Relaxed structures from a DFT study of F on O's site in amorphous In-Zn oxide (In:Zn = 1:2)

They can include metastable forms and reference structures, such as a clean host or a free molecule. Learned potentials proposed many of the starting structures, and made any amorphous part.

A periodic cell (FIn24O83Zn48, charge +1), relaxed in r2SCAN:
156
Lattice="12.6061 0 0 0 12.6061 0 0 0 12.6061" pbc="T T T"
O 4.818 4.564 0.001
Zn 4.9 8.22 0.227
O 12.56 8.372 0.334
Zn 4.238 12.523 0.31
In 8.051 9.942 0.432
O 9.524 5.05 0.533
O 10.211 10.261 0.525
Zn 1.247 11.857 0.458
Zn 11.7 6.658 0.599
Zn 8.14 3.752 0.87
O 12.502 4.929 0.875
In 11.857 1.527 0.972
O 4.203 1.823 1.004
Zn 2.483 2.724 1.149
O 6.062 9.519 1.11
Zn 8.768 0.588 1.502
In 8.582 6.711 1.536
O 1.236 1.25 1.648
O 7.578 2.126 1.739
O 1.889 7.133 1.744
O 0.803 10.714 1.935
In 5.07 4.961 2.02
O 7.207 5.185 2.049
O 4.856 7.105 2.04
Zn 11.374 10.938 2.022
O 7.879 11.464 1.962
O 10.662 2.768 2.138
Zn 1.412 5.286 2.09
Zn 0.773 8.758 2.09
O 10.66 0.155 2.152
O 4.179 12.062 2.231
Zn 5.917 11.236 2.263
O 2.936 4.191 2.428
O 10.605 6.738 2.367
In 11.021 4.682 2.568
O 8.186 8.372 2.792
Zn 2.587 11.165 2.829
Zn 4.471 1.445 2.889
Zn 3.216 7.506 3.087
In 6.163 8.358 3.143
Zn 8.716 10.246 3.342
O 5.216 3.435 3.486
Zn 1.354 1.07 3.587
Zn 10.726 1.478 3.64
O 2.995 9.404 3.606
O 10.699 9.966 3.594
In 7.162 2.621 3.701
O 0.218 4.885 3.666
Zn 11.002 8.028 3.733
O 0.381 8.227 3.992
O 5.989 10.302 3.965
F 6.023 0.78 4.113
O 3.108 1.727 4.28
O 9.002 1.71 4.476
O 2.834 6.174 4.533
O 1.556 11.825 4.486
O 12.406 1.705 4.58
In 3.29 3.921 4.629
Zn 0.875 6.464 4.68
O 10.325 4.462 4.896
O 5.351 7.877 5.065
Zn 4.322 9.685 5.057
In 1.371 9.755 5.081
O 8.666 10.773 5.223
In 12.367 3.711 5.448
Zn 9.068 0.101 5.481
Zn 6.374 11.398 5.499
O 7.26 3.395 5.637
O 10.575 7.888 5.676
Zn 9.678 6.09 5.787
In 10.587 10.096 5.775
Zn 0.099 12.602 5.827
Zn 9.245 3.178 5.879
In 3.531 0.606 5.989
O 1.763 3.593 6.126
O 4.418 11.363 6.126
In 3.811 6.883 6.265
O 2.782 8.849 6.343
O 10.824 12.552 6.348
O 4.375 4.671 6.372
O 0.179 5.806 6.385
O 7.897 6.542 6.432
O 12.537 10.344 6.521
In 6.419 5.095 6.56
O 7.46 12.556 6.649
Zn 6.7 8.119 6.684
O 1.679 0.471 6.958
O 6.502 9.943 7.146
Zn 11.629 7.141 7.196
O 4.77 1.692 7.303
In 6.912 1.807 7.313
Zn 8.187 10.809 7.332
O 11.89 2.79 7.43
O 5.513 6.86 7.623
O 9.021 2.449 7.665
Zn 1.171 2.193 7.77
O 10.225 5.819 7.767
Zn 10.583 1.199 7.874
In 1.47 5.068 7.863
O 9.939 10.214 7.865
Zn 4.796 10.456 7.926
O 2.71 6.706 8.133
O 6.491 3.793 8.229
Zn 2.057 8.648 8.174
In 4.389 3.535 8.427
Zn 10.987 4.181 8.521
Zn 8.625 6.599 8.456
O 0.065 8.059 8.559
In 12.029 10.094 8.627
Zn 2.183 12.15 8.606
O 2.351 3.448 8.803
O 8.023 8.269 9.144
O 3.907 9.078 9.088
O 1.443 10.428 9.187
O 4.066 11.768 9.211
O 12.581 4.941 9.444
In 4.518 7.132 9.44
O 1.418 1.051 9.548
O 7.116 1.278 9.482
Zn 9.108 9.699 9.634
O 10.782 0.519 9.738
In 7.929 3.367 9.655
Zn 5.208 0.59 9.771
O 4.516 5.116 9.948
O 9.922 3.731 10.149
O 7.953 5.651 10.148
Zn 12.6 6.844 10.067
O 4.462 2.31 10.289
O 10.943 9.936 10.405
Zn 2.553 2.24 10.472
Zn 12.542 0.848 10.597
In 3.126 10.325 10.635
Zn 7.545 7.588 10.856
Zn 7.592 0.14 11.048
Zn 10.169 2.042 10.983
O 8.296 10.89 11.064
Zn 6.127 5.26 11.221
Zn 9.644 5.436 11.217
O 1.615 6.152 11.24
O 11.068 6.78 11.285
O 5.686 7.259 11.281
Zn 3.244 4.984 11.445
In 0.306 4.351 11.484
In 10.351 11.677 11.497
O 11.964 2.489 11.701
O 7.207 3.522 11.663
O 5.8 0.327 11.8
O 2.132 3.406 11.947
O 2.738 11.893 11.93
Zn 10.857 8.733 11.986
O 3.246 8.807 12.029
O 9.191 0.795 12.117
In 5.501 2.468 12.153
O 12.198 12.427 12.227
Zn 1.788 7.658 12.441
O 8.61 7.988 12.426

A periodic cell (FIn24O83Zn48, charge +1), relaxed in HSE06:
156
Lattice="12.6061 0 0 0 12.6061 0 0 0 12.6061" pbc="T T T"
O 4.81 4.564 0.003
Zn 4.906 8.232 0.214
O 12.576 8.361 0.344
Zn 4.211 12.532 0.3
In 8.065 9.951 0.421
Zn 1.215 11.76 0.384
O 9.515 5.059 0.54
O 10.22 10.272 0.505
Zn 11.676 6.661 0.59
Zn 8.113 3.767 0.872
O 12.513 4.948 0.874
In 11.892 1.524 0.986
O 4.208 1.829 0.997
Zn 2.492 2.738 1.146
O 6.082 9.511 1.108
Zn 8.778 0.585 1.515
In 8.578 6.713 1.543
O 1.242 1.296 1.679
O 7.616 2.139 1.778
O 1.905 7.14 1.754
O 0.8 10.707 1.915
In 5.072 4.962 2.014
O 7.19 5.21 2.025
O 4.861 7.103 2.045
Zn 11.363 10.947 2.034
O 7.892 11.445 1.957
O 10.709 2.782 2.135
Zn 1.416 5.301 2.109
Zn 0.786 8.753 2.103
O 10.678 0.172 2.152
O 4.179 12.053 2.215
Zn 5.917 11.212 2.261
O 2.944 4.201 2.436
O 10.598 6.727 2.368
In 11.041 4.689 2.557
O 8.178 8.333 2.838
Zn 2.573 11.173 2.828
Zn 4.467 1.435 2.882
Zn 3.227 7.507 3.099
In 6.162 8.35 3.134
Zn 8.701 10.219 3.356
O 5.226 3.446 3.479
Zn 1.356 1.096 3.608
Zn 10.728 1.506 3.635
O 2.982 9.412 3.606
O 10.693 9.956 3.595
In 7.155 2.606 3.717
O 0.209 4.9 3.672
Zn 11.004 8.02 3.736
O 0.381 8.228 4.003
O 6 10.286 3.965
F 6.018 0.777 4.101
O 3.129 1.722 4.299
O 9.005 1.694 4.482
O 2.837 6.171 4.541
O 1.51 11.811 4.47
O 12.403 1.724 4.596
In 3.3 3.921 4.624
Zn 0.88 6.465 4.699
O 10.333 4.456 4.916
O 5.334 7.87 5.045
Zn 4.317 9.685 5.044
In 1.368 9.755 5.081
O 8.689 10.769 5.234
Zn 9.09 0.098 5.513
In 12.367 3.724 5.45
Zn 6.367 11.39 5.507
O 7.256 3.382 5.638
O 10.574 7.875 5.677
Zn 0.103 0.006 5.819
Zn 9.674 6.082 5.807
In 10.589 10.068 5.773
Zn 9.242 3.163 5.872
In 3.559 0.621 6.008
O 1.762 3.612 6.102
O 4.413 11.369 6.115
In 3.81 6.876 6.258
O 2.773 8.84 6.33
O 4.388 4.663 6.359
O 0.18 5.803 6.401
O 7.883 6.517 6.44
O 10.843 12.557 6.377
O 12.527 10.309 6.518
In 6.419 5.074 6.556
Zn 6.676 8.1 6.644
O 7.461 12.55 6.651
O 1.706 0.471 6.948
O 6.498 9.926 7.131
Zn 11.625 7.134 7.207
O 4.797 1.695 7.305
In 6.933 1.798 7.329
Zn 8.189 10.784 7.308
O 11.898 2.812 7.433
O 5.501 6.849 7.605
Zn 1.173 2.192 7.747
O 9.016 2.448 7.667
O 10.219 5.829 7.788
Zn 10.586 1.214 7.888
In 1.468 5.061 7.861
O 9.947 10.198 7.86
Zn 4.796 10.446 7.917
O 2.712 6.688 8.114
O 6.497 3.792 8.229
Zn 2.055 8.633 8.161
In 4.401 3.534 8.417
Zn 10.987 4.191 8.54
Zn 8.604 6.602 8.465
O 0.065 8.051 8.57
In 12.035 10.076 8.613
Zn 2.175 12.154 8.614
O 2.368 3.446 8.762
O 3.901 9.059 9.077
O 8.042 8.277 9.171
O 1.439 10.425 9.178
O 4.068 11.755 9.204
In 4.521 7.12 9.415
O 1.402 1.058 9.539
O 7.116 1.288 9.485
O 12.596 4.929 9.465
Zn 9.129 9.708 9.641
In 7.915 3.373 9.665
O 10.769 0.546 9.759
Zn 5.204 0.587 9.772
O 4.508 5.115 9.933
Zn 12.594 6.83 10.08
O 9.896 3.734 10.156
O 7.935 5.651 10.159
O 4.452 2.311 10.271
Zn 2.543 2.26 10.438
O 10.967 9.982 10.394
Zn 12.527 0.877 10.595
In 3.129 10.307 10.61
Zn 7.529 7.593 10.866
Zn 10.17 2.059 11.014
Zn 7.585 0.153 11.063
O 8.304 10.902 11.069
Zn 6.111 5.264 11.217
Zn 9.629 5.447 11.227
O 1.613 6.153 11.251
O 11.049 6.81 11.286
O 5.662 7.261 11.255
Zn 3.244 4.987 11.435
In 0.319 4.352 11.503
In 10.345 11.703 11.496
O 11.966 2.503 11.725
O 7.182 3.51 11.662
O 5.782 0.341 11.791
O 2.135 3.405 11.933
O 2.736 11.857 11.911
O 3.247 8.819 12.022
Zn 10.929 8.783 11.969
O 9.182 0.797 12.126
In 5.47 2.475 12.127
O 12.193 12.441 12.222
Zn 1.804 7.655 12.453
O 8.557 7.988 12.458

A periodic cell (FIn24O83Zn48, charge -1), relaxed in r2SCAN:
156
Lattice="12.6061 0 0 0 12.6061 0 0 0 12.6061" pbc="T T T"
Zn 4.861 8.233 0.156
Zn 4.264 12.509 0.26
O 12.573 8.249 0.436
O 9.587 5.195 0.476
In 8.069 9.955 0.456
Zn 11.557 6.568 0.568
O 10.26 10.275 0.591
Zn 1.251 11.92 0.551
Zn 8.175 3.877 0.739
O 4.271 1.815 0.908
O 12.491 4.914 0.864
In 11.844 1.594 1.039
O 6.026 9.554 1.028
Zn 2.535 2.689 1.075
Zn 8.73 0.656 1.441
In 8.591 6.783 1.528
O 7.609 2.248 1.623
O 1.244 1.263 1.674
O 1.909 7.098 1.775
In 5.06 4.951 1.921
O 7.181 5.27 1.872
O 4.84 7.099 1.937
O 7.853 11.531 1.903
O 0.771 10.712 2.002
Zn 1.412 5.251 2.052
Zn 0.804 8.734 2.131
Zn 11.366 10.986 2.113
O 10.625 0.199 2.171
O 10.668 2.817 2.242
Zn 5.922 11.303 2.249
O 4.177 12.083 2.187
O 2.947 4.163 2.352
O 10.572 6.776 2.453
In 11.027 4.73 2.706
O 8.17 8.51 2.7
Zn 4.5 1.475 2.828
Zn 2.651 11.13 2.814
In 6.124 8.394 3.003
Zn 3.259 7.477 3.086
Zn 8.688 10.418 3.327
O 5.215 3.44 3.404
Zn 1.365 1.029 3.623
In 7.206 2.728 3.606
O 2.957 9.363 3.581
Zn 10.629 1.454 3.715
O 0.292 4.844 3.663
O 10.614 10.081 3.712
Zn 10.939 8.137 3.805
F 6.126 0.828 3.869
O 5.919 10.272 3.89
O 0.33 8.236 4.016
O 3.14 1.71 4.253
O 8.927 1.754 4.542
O 2.822 6.136 4.488
O 1.787 11.827 4.504
O 12.377 1.608 4.603
In 3.306 3.892 4.57
Zn 0.874 6.461 4.656
O 10.446 4.521 4.908
O 5.271 7.814 4.902
O 7.59 4.116 5.065
Zn 4.277 9.68 5.05
In 1.298 9.801 5.069
O 8.477 11.09 5.151
In 12.396 3.676 5.459
Zn 6.54 11.132 5.528
O 10.489 8.006 5.718
Zn 8.718 0.332 5.85
Zn 9.682 6.099 5.801
In 3.483 0.463 5.918
Zn 9.141 3.279 5.862
In 10.317 10.287 5.9
Zn 12.542 0.054 5.952
O 1.798 3.583 6.082
O 4.566 11.326 6.129
In 3.776 6.833 6.213
O 4.393 4.619 6.29
O 2.716 8.831 6.286
O 10.618 0.026 6.428
O 0.212 5.823 6.377
Zn 6.644 8.016 6.393
O 12.415 10.517 6.439
In 6.44 5.07 6.453
O 7.93 6.59 6.472
O 1.622 0.438 6.934
O 6.518 9.77 6.964
Zn 11.642 7.186 7.12
O 4.761 1.485 7.288
O 12.04 2.79 7.428
O 5.489 6.841 7.51
In 6.849 0.898 7.588
O 9.377 2.921 7.712
Zn 1.264 2.179 7.768
In 1.489 5.009 7.843
O 10.251 5.949 7.801
Zn 10.593 1.339 7.931
O 6.552 3.719 8.014
O 9.881 10.179 7.991
Zn 4.93 10.551 8.041
O 2.699 6.681 8.091
Zn 2.084 8.647 8.144
In 4.522 3.374 8.323
Zn 7.796 10.332 8.265
Zn 10.921 4.19 8.448
Zn 8.588 6.748 8.384
O 0.074 8.071 8.505
In 12.002 10.091 8.56
Zn 2.045 12.137 8.599
O 2.478 3.418 8.755
O 6.503 11.691 8.86
O 3.922 9.044 9.074
O 8.032 8.469 9.205
O 1.38 10.381 9.152
In 4.507 7.072 9.343
O 3.802 11.708 9.261
In 8.023 3.493 9.429
O 12.585 4.913 9.407
O 7.485 1.469 9.548
O 1.393 1.077 9.568
O 10.787 0.603 9.77
Zn 5.151 0.276 9.917
O 4.562 5.045 9.85
Zn 9.423 9.505 9.914
O 7.959 5.789 10.035
Zn 12.574 6.817 9.988
O 4.585 2.142 10.222
O 9.956 3.84 10.222
Zn 2.675 2.188 10.41
O 11.164 10.017 10.503
Zn 12.524 0.956 10.645
In 3.017 10.261 10.629
Zn 7.645 0.029 10.829
Zn 7.466 7.622 10.855
Zn 10.077 2.116 11.003
Zn 9.635 5.555 11.135
O 8.439 10.847 11.113
Zn 6.12 5.242 11.151
O 1.63 6.101 11.198
O 11.061 6.912 11.22
O 5.625 7.236 11.218
Zn 3.265 4.913 11.335
O 7.255 3.626 11.549
In 0.309 4.33 11.46
In 10.403 11.746 11.563
O 5.901 0.252 11.812
O 11.907 2.527 11.762
O 2.137 3.345 11.869
O 3.164 8.768 12.032
O 2.726 11.82 11.998
O 9.192 0.805 12.115
In 5.658 2.415 12.077
Zn 11.029 8.825 12.081
O 12.229 12.498 12.284
O 8.562 8.018 12.393
O 4.813 4.504 12.523
Zn 1.77 7.543 12.469

A periodic cell (FIn24O83Zn48, charge -1), relaxed in HSE06:
156
Lattice="12.6061 0 0 0 12.6061 0 0 0 12.6061" pbc="T T T"
Zn 4.859 8.242 0.147
Zn 4.243 12.52 0.272
O 9.568 5.206 0.473
O 12.564 8.211 0.451
In 8.078 9.965 0.456
Zn 1.235 11.898 0.489
Zn 11.519 6.543 0.558
O 10.263 10.286 0.584
Zn 8.148 3.883 0.741
O 4.28 1.822 0.917
O 12.501 4.917 0.864
In 11.862 1.603 1.034
O 6.037 9.549 1.031
Zn 2.543 2.699 1.068
Zn 8.74 0.651 1.456
In 8.582 6.779 1.533
O 1.248 1.282 1.669
O 7.649 2.256 1.672
O 1.935 7.109 1.778
In 5.063 4.957 1.923
O 7.169 5.284 1.871
O 4.844 7.102 1.949
O 0.768 10.694 1.929
O 7.853 11.514 1.91
Zn 1.413 5.272 2.065
Zn 0.806 8.723 2.131
Zn 11.37 10.997 2.121
O 10.646 0.218 2.164
O 10.703 2.837 2.224
Zn 5.899 11.268 2.242
O 4.15 12.072 2.199
O 2.947 4.166 2.363
O 10.549 6.753 2.463
In 11.038 4.733 2.725
O 8.159 8.474 2.738
Zn 4.506 1.468 2.836
Zn 2.578 11.152 2.827
In 6.125 8.387 3.003
Zn 3.266 7.496 3.102
Zn 8.685 10.387 3.339
O 5.219 3.452 3.401
Zn 1.369 1.075 3.621
In 7.207 2.73 3.627
O 2.932 9.393 3.597
Zn 10.647 1.487 3.7
O 0.288 4.86 3.668
O 10.619 10.073 3.712
Zn 10.934 8.127 3.808
F 6.118 0.85 3.912
O 5.921 10.256 3.89
O 0.324 8.219 4.011
O 3.161 1.687 4.282
O 8.941 1.751 4.542
O 2.826 6.142 4.496
O 1.534 11.797 4.461
O 12.387 1.669 4.591
In 3.317 3.902 4.564
Zn 0.88 6.455 4.676
O 10.452 4.522 4.917
O 5.249 7.814 4.887
Zn 4.268 9.691 5.048
O 7.584 4.098 5.089
In 1.278 9.763 5.077
O 8.498 11.057 5.168
In 12.403 3.69 5.459
Zn 6.547 11.122 5.521
O 10.494 7.993 5.723
Zn 8.788 0.305 5.827
Zn 9.673 6.102 5.814
Zn 0.023 12.601 5.84
Zn 9.151 3.268 5.865
In 10.342 10.272 5.905
In 3.587 0.551 5.986
O 1.806 3.601 6.056
O 4.552 11.357 6.109
In 3.772 6.827 6.213
O 4.412 4.617 6.273
O 2.71 8.822 6.282
O 10.701 0 6.392
O 0.217 5.815 6.396
Zn 6.617 8.007 6.373
In 6.439 5.073 6.452
O 7.914 6.59 6.478
O 12.418 10.431 6.471
O 1.697 0.437 6.901
O 6.488 9.763 6.95
Zn 11.637 7.171 7.138
O 4.861 1.518 7.325
O 12.053 2.811 7.422
O 5.468 6.845 7.501
In 6.922 0.838 7.607
Zn 1.27 2.167 7.724
O 9.377 2.886 7.715
In 1.489 4.998 7.847
O 10.238 5.94 7.809
Zn 10.631 1.321 7.898
O 9.89 10.175 7.99
Zn 4.924 10.556 8.034
O 6.554 3.827 8.074
O 2.698 6.663 8.08
Zn 2.079 8.632 8.14
Zn 7.781 10.295 8.244
In 4.554 3.393 8.35
Zn 8.569 6.738 8.395
Zn 10.919 4.183 8.456
O 0.074 8.053 8.526
In 12.004 10.06 8.568
Zn 2.035 12.13 8.588
O 2.502 3.405 8.703
O 6.507 11.673 8.861
O 3.907 9.035 9.071
O 8.043 8.476 9.212
O 1.372 10.38 9.156
O 3.8 11.706 9.248
In 4.504 7.075 9.33
In 8.026 3.471 9.432
O 12.602 4.895 9.425
O 1.374 1.078 9.536
O 7.459 1.467 9.552
O 10.778 0.611 9.765
Zn 5.15 0.281 9.903
O 4.539 5.061 9.858
Zn 9.42 9.538 9.916
Zn 12.565 6.796 10.006
O 7.946 5.803 10.061
O 4.565 2.148 10.216
O 9.933 3.836 10.22
Zn 2.65 2.204 10.369
O 11.168 10.039 10.503
Zn 12.511 0.969 10.624
In 3.016 10.261 10.61
Zn 7.638 0.047 10.869
Zn 7.459 7.635 10.861
Zn 10.091 2.111 11
Zn 6.115 5.247 11.136
Zn 9.619 5.556 11.138
O 8.442 10.858 11.128
O 1.624 6.101 11.216
O 11.042 6.925 11.22
O 5.611 7.248 11.198
Zn 3.261 4.925 11.349
In 0.323 4.33 11.477
O 7.23 3.61 11.551
In 10.4 11.756 11.569
O 5.876 0.272 11.806
O 11.913 2.537 11.762
O 2.142 3.342 11.854
O 3.161 8.784 12.02
O 2.735 11.814 11.973
O 9.19 0.804 12.119
In 5.617 2.427 12.053
Zn 11.076 8.854 12.08
O 12.219 12.518 12.267
O 8.522 8.026 12.423
O 4.81 4.512 12.533
Zn 1.774 7.554 12.475
